Relaxed structures from a DFT study of these cases:
- a single Ti adatom on bare α-Al2O3(0001)
- a 2-atom Ti cluster on bare α-Al2O3(0001)
- a 3-atom Ti cluster on bare α-Al2O3(0001)
- a 4-atom Ti cluster on bare α-Al2O3(0001)
- a 5-atom Ti cluster on bare α-Al2O3(0001)
- a 6-atom Ti cluster on bare α-Al2O3(0001)

They can include metastable forms and reference structures, such as a clean host or a free molecule. Learned potentials proposed many of the starting structures, and made any amorphous part.

A slab (Al56O84Ti5, net moment 4 μB), relaxed in r2SCAN+rVV10 with the first 35 atoms held:
145
Lattice="12.5758 0 0 -6.2879 10.891 0 0 0 25.3" pbc="T T F"
Al 0.001 0 2
Al 8.085 1.556 2
Al 3.594 3.112 2
Al -0.897 4.668 2
Al 7.187 6.224 2
Al 2.696 7.78 2
Al -1.796 9.336 2
O 11.002 0.59 2.137
O 1.299 1.069 2.137
O 3.871 1.453 2.137
O 6.511 2.146 2.137
O 9.383 2.625 2.137
O -0.621 3.009 2.137
O 2.019 3.702 2.137
O 4.892 4.181 2.137
O 7.464 4.565 2.137
O -2.472 5.258 2.137
O 0.401 5.737 2.137
O 2.972 6.121 2.137
O 5.612 6.814 2.137
O -4.091 7.293 2.137
O -1.519 7.677 2.137
O 1.121 8.369 2.137
O 3.994 8.848 2.137
O 6.565 9.233 2.137
O -3.37 9.925 2.137
O -0.498 10.404 2.137
O 2.074 10.789 2.137
Al 5.39 1.038 3.002
Al 0.899 2.593 3.002
Al 8.984 4.149 3.002
Al 4.492 5.705 3.002
Al 0.001 7.261 3.002
Al -4.49 8.817 3.002
Al 3.594 10.373 3.002
Al 2.691 0.515 3.285
Al 10.779 2.072 3.285
Al 6.292 3.636 3.288
Al 1.802 5.188 3.276
Al -2.699 6.745 3.288
Al 5.393 8.299 3.286
Al 0.899 9.849 3.279
O 4.279 0.06 4.281
O 6.794 0.572 4.288
O 9.605 0.934 4.274
O -0.204 1.619 4.284
O 2.318 2.118 4.291
O 5.111 2.484 4.287
O 7.859 3.158 4.308
O 10.395 3.661 4.306
O 0.601 4.034 4.28
O 3.374 4.716 4.278
O 5.897 5.226 4.289
O 8.693 5.591 4.293
O -1.125 6.295 4.279
O 1.392 6.782 4.254
O 4.213 7.153 4.255
O 6.976 7.849 4.284
O -3.1 8.342 4.277
O -0.3 8.727 4.286
O 2.479 9.404 4.261
O 4.996 9.894 4.28
O -4.784 10.286 4.298
Al 2.703 7.778 5.106
Al 8.123 1.536 5.181
Al 3.62 3.12 5.2
Al -0.907 4.691 5.182
Al 7.187 6.236 5.2
Al -1.829 9.325 5.188
Al 6.271 10.886 5.208
Al 5.387 1.034 5.517
Al 0.904 2.581 5.507
Al 8.968 4.149 5.615
Al 4.517 5.709 5.617
Al -0.022 7.268 5.604
Al -4.504 8.823 5.61
Al 3.615 10.361 5.623
O 8.361 0.107 6.446
O 0.205 5.614 6.418
O 2.965 6.336 6.387
O 1.309 8.261 6.404
O 3.799 8.72 6.439
O 11.188 0.486 6.455
O 1.123 1.05 6.54
O 3.94 1.633 6.518
O 9.174 2.515 6.489
O 2.158 3.572 6.488
O 4.677 4.078 6.476
O 7.454 4.768 6.503
O -2.283 5.133 6.485
O 5.791 6.728 6.472
O 8.302 7.205 6.499
O -1.515 7.922 6.478
O 6.563 9.461 6.496
O -3.198 9.818 6.481
O -0.663 10.351 6.504
O 6.59 1.957 6.627
O -0.508 3.174 6.598
Al 1.802 5.226 7.306
Al 0.942 9.815 7.342
Al 2.701 0.506 7.546
Al 10.756 2.031 7.544
Al -2.679 6.757 7.516
Al 5.342 8.306 7.504
Al 6.253 3.694 7.57
Al 2.683 7.748 7.635
Al 8.113 1.534 7.808
Al 3.601 3.168 7.831
Al -0.894 4.733 7.81
Al 7.14 6.238 7.791
Al -1.769 9.31 7.798
Al 6.215 10.854 7.83
Al 5.417 1.082 8.209
Al 0.852 2.568 8.181
O 1.517 6.641 8.484
O 9.604 1.095 8.623
O -0.419 1.514 8.633
O 2.442 2.043 8.582
O 7.69 3.079 8.647
O -2.023 3.584 8.627
O 0.674 4.261 8.648
O 3.179 4.741 8.593
O 5.997 5.164 8.64
O 8.693 5.82 8.636
O -1.25 6.27 8.6
O 4.144 7.328 8.629
O 6.754 7.771 8.646
O -0.186 8.889 8.616
O 2.321 9.271 8.588
O 5.052 9.774 8.623
O -4.787 10.464 8.637
O -2.14 10.87 8.595
O 6.967 0.375 8.665
O 5.106 2.712 8.65
O -2.915 8.243 8.661
Al 8.976 4.163 8.822
Al -4.501 8.812 8.816
Al 4.51 5.711 9.394
Al 0.018 7.237 9.369
Al 3.59 10.435 9.374
Ti 1.833 5.339 10.155
Ti 0.989 9.687 10.203
Ti 3.233 7.952 10.464
Ti 1.142 7.395 11.888
Ti 3.579 6.165 12.041

A slab (Al56O84Ti5, net moment 8 μB), relaxed in r2SCAN+rVV10 with the first 35 atoms held:
145
Lattice="12.5758 0 0 -6.2879 10.891 0 0 0 25.3" pbc="T T F"
Al 0.001 0 2
Al 8.085 1.556 2
Al 3.594 3.112 2
Al -0.897 4.668 2
Al 7.187 6.224 2
Al 2.696 7.78 2
Al -1.796 9.336 2
O 11.002 0.59 2.137
O 1.299 1.069 2.137
O 3.871 1.453 2.137
O 6.511 2.146 2.137
O 9.383 2.625 2.137
O -0.621 3.009 2.137
O 2.019 3.702 2.137
O 4.892 4.181 2.137
O 7.464 4.565 2.137
O -2.472 5.258 2.137
O 0.401 5.737 2.137
O 2.972 6.121 2.137
O 5.612 6.814 2.137
O -4.091 7.293 2.137
O -1.519 7.677 2.137
O 1.121 8.369 2.137
O 3.994 8.848 2.137
O 6.565 9.233 2.137
O -3.37 9.925 2.137
O -0.498 10.404 2.137
O 2.074 10.789 2.137
Al 5.39 1.038 3.002
Al 0.899 2.593 3.002
Al 8.984 4.149 3.002
Al 4.492 5.705 3.002
Al 0.001 7.261 3.002
Al -4.49 8.817 3.002
Al 3.594 10.373 3.002
Al 2.689 0.521 3.276
Al 10.779 2.075 3.287
Al 6.292 3.633 3.292
Al 1.798 5.18 3.277
Al -2.699 6.737 3.285
Al 5.397 8.299 3.285
Al 0.901 9.861 3.272
O 4.278 0.066 4.262
O 6.791 0.564 4.285
O 9.591 0.938 4.284
O -0.22 1.627 4.269
O 2.302 2.116 4.264
O 5.111 2.49 4.282
O 7.869 3.181 4.291
O 10.378 3.675 4.287
O 0.611 4.048 4.281
O 3.385 4.732 4.28
O 5.9 5.23 4.309
O 8.696 5.6 4.297
O -1.112 6.284 4.292
O 1.4 6.782 4.267
O 4.22 7.153 4.268
O 6.973 7.838 4.297
O -3.095 8.329 4.264
O -0.285 8.71 4.271
O 2.475 9.401 4.267
O 4.989 9.894 4.279
O -4.782 10.261 4.274
Al 2.712 7.781 5.082
Al -1.81 9.332 5.086
Al 12.569 0.003 5.165
Al 8.09 1.571 5.185
Al 3.594 3.111 5.153
Al -0.907 4.653 5.182
Al 7.2 6.227 5.219
Al 5.412 1.063 5.602
Al 0.871 2.593 5.597
Al 8.978 4.156 5.61
Al 4.535 5.694 5.629
Al -0.018 7.245 5.594
Al -4.524 8.8 5.617
Al 3.616 10.39 5.617
O 1.101 0.959 6.407
O 3.871 1.642 6.439
O 2.214 3.56 6.444
O 2.968 6.327 6.427
O 1.285 8.255 6.443
O 3.804 8.734 6.449
O -3.184 9.823 6.417
O -0.687 10.294 6.443
O 8.358 0.102 6.45
O 11.193 0.504 6.452
O 6.705 2.023 6.502
O 9.204 2.539 6.505
O -0.61 3.25 6.486
O 4.701 4.054 6.493
O 7.473 4.777 6.533
O -2.291 5.16 6.505
O 0.243 5.632 6.465
O 5.79 6.734 6.519
O 8.313 7.202 6.507
O -1.526 7.896 6.456
O 6.561 9.462 6.489
Al 2.645 0.525 7.262
Al 1.823 5.135 7.292
Al 0.898 9.87 7.301
Al 10.797 2.065 7.519
Al 6.266 3.627 7.547
Al -2.681 6.745 7.505
Al 5.41 8.347 7.528
Al 2.704 7.775 7.573
Al -1.807 9.33 7.588
Al 3.617 3.063 7.748
Al 12.533 0.023 7.759
Al 8.098 1.54 7.783
Al -0.863 4.684 7.781
Al 7.157 6.265 7.83
O 6.944 0.383 8.644
O 9.614 1.076 8.607
O -0.342 1.572 8.592
O 2.438 1.932 8.563
O 5.103 2.607 8.641
O 0.707 4.255 8.647
O 3.184 4.648 8.587
O -1.218 6.25 8.613
O 2.259 9.261 8.594
O 5.1 9.821 8.623
O -4.727 10.489 8.578
O -2.19 10.829 8.629
O 7.686 3.067 8.667
O -1.999 3.584 8.652
O 5.996 5.147 8.662
O 8.717 5.834 8.665
O 1.616 6.685 8.651
O 4.124 7.366 8.678
O 6.818 7.821 8.68
O -2.884 8.314 8.676
O -0.309 8.916 8.664
Al 8.985 4.157 8.762
Al 5.402 1.031 9.333
Al 0.884 2.577 9.319
Al 4.481 5.694 9.317
Al -4.5 8.86 9.307
Al 3.589 10.39 9.329
Al 0.014 7.236 9.353
Ti 2.618 0.523 10.141
Ti 1.934 5.137 10.181
Ti 2.744 7.654 10.235
Ti -1.936 9.422 10.245
Ti 0.936 9.771 10.186

A slab (Al56O84Ti5, net moment 4 μB), relaxed in r2SCAN+rVV10 with the first 35 atoms held:
145
Lattice="12.5758 0 0 -6.2879 10.891 0 0 0 25.3" pbc="T T F"
Al 0.001 0 2
Al 8.085 1.556 2
Al 3.594 3.112 2
Al -0.897 4.668 2
Al 7.187 6.224 2
Al 2.696 7.78 2
Al -1.796 9.336 2
O 11.002 0.59 2.137
O 1.299 1.069 2.137
O 3.871 1.453 2.137
O 6.511 2.146 2.137
O 9.383 2.625 2.137
O -0.621 3.009 2.137
O 2.019 3.702 2.137
O 4.892 4.181 2.137
O 7.464 4.565 2.137
O -2.472 5.258 2.137
O 0.401 5.737 2.137
O 2.972 6.121 2.137
O 5.612 6.814 2.137
O -4.091 7.293 2.137
O -1.519 7.677 2.137
O 1.121 8.369 2.137
O 3.994 8.848 2.137
O 6.565 9.233 2.137
O -3.37 9.925 2.137
O -0.498 10.404 2.137
O 2.074 10.789 2.137
Al 5.39 1.038 3.002
Al 0.899 2.593 3.002
Al 8.984 4.149 3.002
Al 4.492 5.705 3.002
Al 0.001 7.261 3.002
Al -4.49 8.817 3.002
Al 3.594 10.373 3.002
Al 2.697 0.519 3.291
Al 10.781 2.068 3.289
Al 6.281 3.626 3.279
Al 1.803 5.185 3.285
Al -2.688 6.749 3.283
Al 5.384 8.304 3.274
Al 0.897 9.855 3.287
O 4.28 0.065 4.279
O 6.785 0.561 4.276
O 9.588 0.955 4.295
O -0.211 1.628 4.279
O 2.307 2.118 4.293
O 5.104 2.489 4.279
O 7.877 3.17 4.29
O 10.391 3.686 4.305
O 0.628 4.043 4.283
O 3.383 4.722 4.287
O 5.904 5.216 4.268
O 8.7 5.593 4.275
O -1.133 6.261 4.312
O 1.385 6.776 4.277
O 4.198 7.149 4.265
O 6.973 7.849 4.253
O -3.087 8.337 4.283
O -0.3 8.703 4.285
O 2.467 9.406 4.268
O 4.991 9.907 4.267
O -4.775 10.273 4.278
Al 7.185 6.245 5.089
Al -0.004 0.009 5.165
Al 8.057 1.541 5.203
Al 3.608 3.102 5.198
Al -0.848 4.64 5.191
Al 2.678 7.782 5.151
Al -1.796 9.345 5.191
Al 8.979 4.135 5.518
Al 5.385 1.033 5.592
Al 0.921 2.586 5.604
Al 4.461 5.685 5.603
Al -0.019 7.26 5.599
Al -4.465 8.836 5.608
Al 3.582 10.403 5.613
O 5.801 6.709 6.386
O 8.288 7.183 6.445
O 3.792 8.741 6.393
O 6.562 9.43 6.422
O 8.357 0.139 6.461
O 11.202 0.475 6.473
O 1.125 0.968 6.485
O 3.896 1.662 6.506
O 6.673 2.028 6.489
O 9.21 2.585 6.546
O -0.594 3.221 6.489
O 2.209 3.601 6.503
O 4.728 4.081 6.48
O 7.497 4.749 6.496
O 0.175 5.638 6.503
O 2.96 6.343 6.457
O -1.528 7.873 6.502
O 1.278 8.259 6.47
O -3.171 9.828 6.455
O -0.679 10.315 6.494
O -2.45 5.101 6.645
Al 5.353 8.307 7.238
Al 2.688 0.496 7.502
Al 6.282 3.616 7.501
Al 1.846 5.203 7.517
Al -2.73 6.808 7.545
Al 0.916 9.863 7.49
Al 10.806 2.017 7.552
Al 7.151 6.248 7.584
Al 2.692 7.804 7.728
Al 8.119 1.528 7.825
Al 3.61 3.156 7.795
Al -0.873 4.654 7.818
Al -1.831 9.337 7.783
Al 6.309 10.847 7.752
Al 9.039 4.158 8.193
O 4.265 7.356 8.52
O 5.133 9.714 8.549
O 9.637 1.047 8.642
O -0.363 1.475 8.649
O 2.491 2.01 8.64
O 7.716 3.119 8.586
O -1.998 3.53 8.636
O 3.264 4.699 8.643
O 6.074 5.205 8.63
O 1.583 6.693 8.625
O 6.797 7.727 8.613
O -2.988 8.256 8.632
O -0.288 8.924 8.63
O 2.337 9.333 8.561
O -4.763 10.402 8.592
O -2.201 10.865 8.647
O 6.962 0.449 8.652
Al 5.386 1.048 8.72
O 5.129 2.721 8.661
O 0.659 4.248 8.654
O 8.591 5.804 8.683
O -1.315 6.201 8.652
Al 0.911 2.578 8.787
Al -0.002 7.269 8.767
Al 4.491 5.746 9.294
Al -4.482 8.847 9.334
Al 3.581 10.33 9.275
Ti 5.315 8.31 10.062
Ti 7.11 6.246 10.23
Ti 5.193 6.622 12.102
Ti 6.984 8.297 12.101
Ti 4.317 9.131 12.144

A slab (Al56O84Ti5, net moment 2 μB), relaxed in r2SCAN+rVV10 with the first 35 atoms held:
145
Lattice="12.5758 0 0 -6.2879 10.891 0 0 0 25.3" pbc="T T F"
Al 0.001 0 2
Al 8.085 1.556 2
Al 3.594 3.112 2
Al -0.897 4.668 2
Al 7.187 6.224 2
Al 2.696 7.78 2
Al -1.796 9.336 2
O 11.002 0.59 2.137
O 1.299 1.069 2.137
O 3.871 1.453 2.137
O 6.511 2.146 2.137
O 9.383 2.625 2.137
O -0.621 3.009 2.137
O 2.019 3.702 2.137
O 4.892 4.181 2.137
O 7.464 4.565 2.137
O -2.472 5.258 2.137
O 0.401 5.737 2.137
O 2.972 6.121 2.137
O 5.612 6.814 2.137
O -4.091 7.293 2.137
O -1.519 7.677 2.137
O 1.121 8.369 2.137
O 3.994 8.848 2.137
O 6.565 9.233 2.137
O -3.37 9.925 2.137
O -0.498 10.404 2.137
O 2.074 10.789 2.137
Al 5.39 1.038 3.002
Al 0.899 2.593 3.002
Al 8.984 4.149 3.002
Al 4.492 5.705 3.002
Al 0.001 7.261 3.002
Al -4.49 8.817 3.002
Al 3.594 10.373 3.002
Al 2.697 0.519 3.29
Al 10.782 2.068 3.288
Al 6.282 3.626 3.279
Al 1.802 5.185 3.285
Al -2.687 6.748 3.282
Al 5.384 8.304 3.274
Al 0.898 9.855 3.287
O 4.28 0.065 4.279
O 6.784 0.562 4.275
O 9.59 0.955 4.296
O -0.21 1.628 4.28
O 2.306 2.117 4.294
O 5.105 2.489 4.28
O 7.877 3.17 4.289
O 10.391 3.686 4.304
O 0.628 4.043 4.285
O 3.383 4.723 4.288
O 5.905 5.217 4.269
O 8.7 5.594 4.274
O -1.132 6.262 4.312
O 1.385 6.775 4.279
O 4.198 7.149 4.266
O 6.973 7.85 4.254
O -3.088 8.337 4.283
O -0.3 8.704 4.284
O 2.469 9.405 4.27
O 4.99 9.905 4.269
O -4.777 10.274 4.278
Al 7.186 6.245 5.09
Al -0.006 0.009 5.167
Al 8.057 1.541 5.202
Al 3.608 3.102 5.198
Al -0.849 4.64 5.193
Al 2.679 7.781 5.153
Al -1.795 9.345 5.189
Al 8.98 4.136 5.517
Al 5.385 1.033 5.593
Al 0.921 2.585 5.605
Al 4.462 5.684 5.604
Al -0.018 7.26 5.599
Al -4.465 8.838 5.608
Al 3.582 10.402 5.616
O 5.799 6.709 6.391
O 8.286 7.185 6.446
O 3.794 8.737 6.399
O 6.563 9.432 6.426
O 8.355 0.142 6.458
O 11.202 0.474 6.475
O 1.125 0.966 6.489
O 3.895 1.662 6.507
O 6.673 2.03 6.486
O 9.209 2.59 6.546
O -0.593 3.221 6.491
O 2.208 3.602 6.503
O 4.728 4.079 6.478
O 7.498 4.75 6.493
O 0.177 5.637 6.504
O 2.965 6.344 6.465
O -1.527 7.874 6.499
O 1.279 8.259 6.468
O -3.172 9.827 6.458
O -0.679 10.313 6.492
O -2.446 5.103 6.641
Al 5.355 8.308 7.243
Al 2.687 0.494 7.506
Al 6.282 3.616 7.502
Al 1.846 5.203 7.52
Al -2.728 6.807 7.542
Al 0.918 9.865 7.491
Al 10.804 2.018 7.554
Al 7.152 6.248 7.584
Al 2.69 7.807 7.733
Al 8.117 1.53 7.824
Al 3.608 3.152 7.793
Al -0.872 4.654 7.82
Al -1.827 9.339 7.78
Al 6.306 10.846 7.757
Al 9.037 4.159 8.191
O 4.258 7.352 8.547
O 9.634 1.051 8.633
O 2.491 2.008 8.643
O 7.714 3.12 8.585
O -1.999 3.533 8.636
O 3.263 4.694 8.646
O 6.076 5.202 8.622
O 1.582 6.693 8.629
O 6.785 7.732 8.613
O -2.985 8.257 8.621
O -0.287 8.925 8.63
O 2.338 9.34 8.554
O 5.129 9.713 8.556
O -4.766 10.393 8.6
O -2.201 10.863 8.648
O 6.96 0.45 8.653
Al 5.385 1.048 8.727
O -0.364 1.475 8.653
O 5.126 2.721 8.662
O 0.66 4.248 8.656
O 8.592 5.808 8.682
O -1.314 6.201 8.651
Al 0.91 2.577 8.787
Al -0.003 7.27 8.767
Al 4.502 5.727 9.291
Al -4.471 8.836 9.337
Al 3.565 10.343 9.305
Ti 5.276 8.324 10.063
Ti 7.109 6.289 10.232
Ti 5.248 6.637 12.125
Ti 6.999 8.2 12.129
Ti 4.265 9.273 12.114

A slab (Al56O84Ti5, net moment 4 μB), relaxed in r2SCAN+rVV10 with the first 35 atoms held:
145
Lattice="12.5758 0 0 -6.2879 10.891 0 0 0 25.3" pbc="T T F"
Al 0.001 0 2
Al 8.085 1.556 2
Al 3.594 3.112 2
Al -0.897 4.668 2
Al 7.187 6.224 2
Al 2.696 7.78 2
Al -1.796 9.336 2
O 11.002 0.59 2.137
O 1.299 1.069 2.137
O 3.871 1.453 2.137
O 6.511 2.146 2.137
O 9.383 2.625 2.137
O -0.621 3.009 2.137
O 2.019 3.702 2.137
O 4.892 4.181 2.137
O 7.464 4.565 2.137
O -2.472 5.258 2.137
O 0.401 5.737 2.137
O 2.972 6.121 2.137
O 5.612 6.814 2.137
O -4.091 7.293 2.137
O -1.519 7.677 2.137
O 1.121 8.369 2.137
O 3.994 8.848 2.137
O 6.565 9.233 2.137
O -3.37 9.925 2.137
O -0.498 10.404 2.137
O 2.074 10.789 2.137
Al 5.39 1.038 3.002
Al 0.899 2.593 3.002
Al 8.984 4.149 3.002
Al 4.492 5.705 3.002
Al 0.001 7.261 3.002
Al -4.49 8.817 3.002
Al 3.594 10.373 3.002
Al 2.691 0.52 3.275
Al 10.778 2.078 3.288
Al 6.296 3.629 3.283
Al 1.788 5.187 3.288
Al -2.693 6.738 3.292
Al 5.395 8.3 3.276
Al 0.901 9.854 3.288
O 4.288 0.059 4.281
O 6.785 0.574 4.283
O 9.597 0.934 4.281
O -0.213 1.626 4.261
O 2.308 2.115 4.274
O 5.092 2.51 4.287
O 7.858 3.16 4.299
O 10.378 3.672 4.287
O 0.609 4.049 4.287
O 3.381 4.738 4.279
O 5.894 5.231 4.278
O 8.701 5.591 4.277
O -1.105 6.292 4.296
O 1.418 6.785 4.308
O 4.193 7.154 4.28
O 6.966 7.822 4.29
O -3.091 8.33 4.287
O -0.284 8.73 4.311
O 2.476 9.406 4.275
O 4.994 9.889 4.26
O -4.771 10.261 4.252
Al 0.001 0.002 5.101
Al 8.102 1.544 5.211
Al 3.562 3.125 5.185
Al -0.907 4.665 5.205
Al 7.216 6.194 5.193
Al 2.694 7.82 5.185
Al -1.809 9.325 5.198
Al 5.397 1.052 5.498
Al 4.492 5.711 5.491
Al 0.879 2.61 5.621
Al 8.99 4.133 5.618
Al 0.004 7.255 5.623
Al -4.481 8.787 5.608
Al 3.591 10.396 5.623
O 11.212 0.481 6.439
O 1.123 0.94 6.402
O 3.823 8.745 6.441
O 6.58 9.454 6.413
O -3.193 9.821 6.444
O 8.358 0.113 6.455
O 3.911 1.653 6.464
O 6.606 2.004 6.547
O 9.187 2.507 6.501
O -0.636 3.205 6.479
O 2.213 3.578 6.454
O 4.703 4.181 6.53
O 7.473 4.765 6.481
O -2.302 5.146 6.505
O 0.226 5.629 6.506
O 5.735 6.688 6.496
O 8.271 7.169 6.482
O -1.515 7.913 6.498
O 1.323 8.253 6.495
O 3.084 6.29 6.596
O -0.702 10.422 6.59
Al 2.662 0.508 7.325
Al 5.42 8.347 7.326
Al 10.802 2.029 7.529
Al -2.718 6.758 7.535
Al 0.023 0.007 7.621
Al 6.312 3.642 7.56
Al 1.751 5.128 7.575
Al 0.962 9.859 7.563
Al 8.162 1.507 7.836
Al 3.548 3.11 7.796
Al -0.891 4.626 7.797
Al 7.204 6.256 7.809
Al 2.697 7.824 7.805
Al -1.866 9.309 7.832
Al 5.445 1.018 8.141
Al 4.454 5.672 8.107
O 2.387 1.968 8.526
O 4.047 0.038 8.596
O 6.98 0.439 8.63
O 9.671 1.048 8.63
O -0.337 1.465 8.635
O 5.087 2.65 8.572
O 7.711 3.066 8.644
O 3.183 4.632 8.624
O 6.032 5.156 8.591
O -1.298 6.183 8.642
O 1.569 6.686 8.644
O 4.271 7.359 8.612
O 6.771 7.829 8.612
O -3.025 8.245 8.63
O -0.293 8.911 8.634
O 2.379 9.346 8.633
O 5.213 9.796 8.595
O -2.019 3.524 8.659
O 0.609 4.162 8.65
O 8.699 5.797 8.668
O -4.789 10.459 8.676
Al 8.995 4.141 8.846
Al -0.009 7.258 8.854
Al 0.879 2.582 9.38
Al 3.625 10.362 9.384
Al -4.475 8.767 9.535
Ti 5.36 8.283 10.133
Ti 2.708 0.723 10.158
Ti 0.123 0.012 10.328
Ti 6.847 8.849 12.035
Ti -4.15 10.14 12.107

A slab (Al56O84Ti5, net moment 4 μB), relaxed in r2SCAN+rVV10 with the first 35 atoms held:
145
Lattice="12.5758 0 0 -6.2879 10.891 0 0 0 25.3" pbc="T T F"
Al 0.001 0 2
Al 8.085 1.556 2
Al 3.594 3.112 2
Al -0.897 4.668 2
Al 7.187 6.224 2
Al 2.696 7.78 2
Al -1.796 9.336 2
O 11.002 0.59 2.137
O 1.299 1.069 2.137
O 3.871 1.453 2.137
O 6.511 2.146 2.137
O 9.383 2.625 2.137
O -0.621 3.009 2.137
O 2.019 3.702 2.137
O 4.892 4.181 2.137
O 7.464 4.565 2.137
O -2.472 5.258 2.137
O 0.401 5.737 2.137
O 2.972 6.121 2.137
O 5.612 6.814 2.137
O -4.091 7.293 2.137
O -1.519 7.677 2.137
O 1.121 8.369 2.137
O 3.994 8.848 2.137
O 6.565 9.233 2.137
O -3.37 9.925 2.137
O -0.498 10.404 2.137
O 2.074 10.789 2.137
Al 5.39 1.038 3.002
Al 0.899 2.593 3.002
Al 8.984 4.149 3.002
Al 4.492 5.705 3.002
Al 0.001 7.261 3.002
Al -4.49 8.817 3.002
Al 3.594 10.373 3.002
Al 2.701 0.52 3.28
Al 10.778 2.07 3.276
Al 6.283 3.63 3.284
Al 1.802 5.189 3.287
Al -2.693 6.749 3.283
Al 5.388 8.295 3.282
Al 0.898 9.854 3.291
O 4.278 0.067 4.274
O 6.787 0.553 4.277
O 9.586 0.946 4.295
O -0.214 1.625 4.268
O 2.298 2.12 4.279
O 5.107 2.492 4.278
O 7.877 3.171 4.274
O 10.389 3.685 4.283
O 0.62 4.046 4.282
O 3.387 4.731 4.278
O 5.913 5.224 4.294
O 8.693 5.596 4.285
O -1.13 6.273 4.301
O 1.397 6.783 4.295
O 4.205 7.151 4.282
O 6.97 7.847 4.274
O -3.087 8.338 4.276
O -0.29 8.702 4.284
O 2.477 9.398 4.296
O 4.984 9.893 4.261
O -4.775 10.272 4.264
Al 6.284 10.881 5.099
Al 8.052 1.542 5.185
Al 3.604 3.115 5.17
Al -0.869 4.661 5.173
Al 7.187 6.252 5.188
Al 2.701 7.772 5.2
Al -1.796 9.345 5.167
Al 8.972 4.152 5.491
Al 5.391 1.03 5.63
Al 0.926 2.605 5.604
Al 4.497 5.699 5.595
Al -0.003 7.275 5.605
Al -4.484 8.808 5.613
Al 3.568 10.359 5.619
O 11.203 0.489 6.415
O -0.619 3.214 6.45
O 8.295 7.179 6.449
O 6.562 9.454 6.435
O -3.193 9.835 6.439
O 8.363 0.142 6.494
O 1.118 0.972 6.465
O 3.851 1.672 6.452
O 6.699 2.035 6.458
O 9.213 2.595 6.496
O 2.212 3.596 6.475
O 4.718 4.079 6.482
O 7.546 4.716 6.549
O 0.184 5.635 6.48
O 2.99 6.325 6.496
O 5.796 6.685 6.478
O -1.529 7.873 6.496
O 1.293 8.271 6.511
O 3.824 8.749 6.479
O -0.69 10.289 6.476
O -2.386 5.069 6.6
Al 10.791 2.047 7.295
Al 2.704 0.529 7.378
Al 6.272 3.575 7.537
Al 1.804 5.179 7.493
Al 5.401 8.319 7.496
Al -2.74 6.804 7.553
Al 0.894 9.891 7.556
Al -6.269 10.866 7.611
Al 3.602 3.109 7.745
Al -1.815 9.339 7.73
Al 8.04 1.515 7.803
Al -0.877 4.663 7.786
Al 7.179 6.247 7.788
Al 2.702 7.842 7.792
Al 8.975 4.186 8.122
O 4.086 0.004 8.573
O 9.679 1.106 8.566
O -0.371 1.498 8.648
O 5.096 2.642 8.614
O 7.738 3.077 8.601
O 10.542 3.499 8.642
O 0.627 4.225 8.592
O 3.201 4.63 8.644
O 6.053 5.108 8.616
O 8.702 5.815 8.62
O -1.298 6.195 8.637
O 1.578 6.687 8.629
O 4.222 7.392 8.643
O 6.781 7.769 8.588
O -2.989 8.303 8.623
O 2.358 9.38 8.644
O 5.23 9.861 8.647
O -4.75 10.457 8.633
O 6.892 0.475 8.668
O 2.456 2.03 8.677
O -0.306 8.929 8.655
Al 4.489 5.724 8.758
Al -0.001 7.27 8.781
Al 5.369 1.062 9.318
Al 0.879 2.674 9.289
Al -4.563 8.704 9.332
Al 3.645 10.352 9.336
Ti 10.686 1.948 10.135
Ti 0.255 0.174 10.305
Ti -3.196 10.648 10.369
Ti 2.849 1.755 10.77
Ti 10.772 0.381 11.93
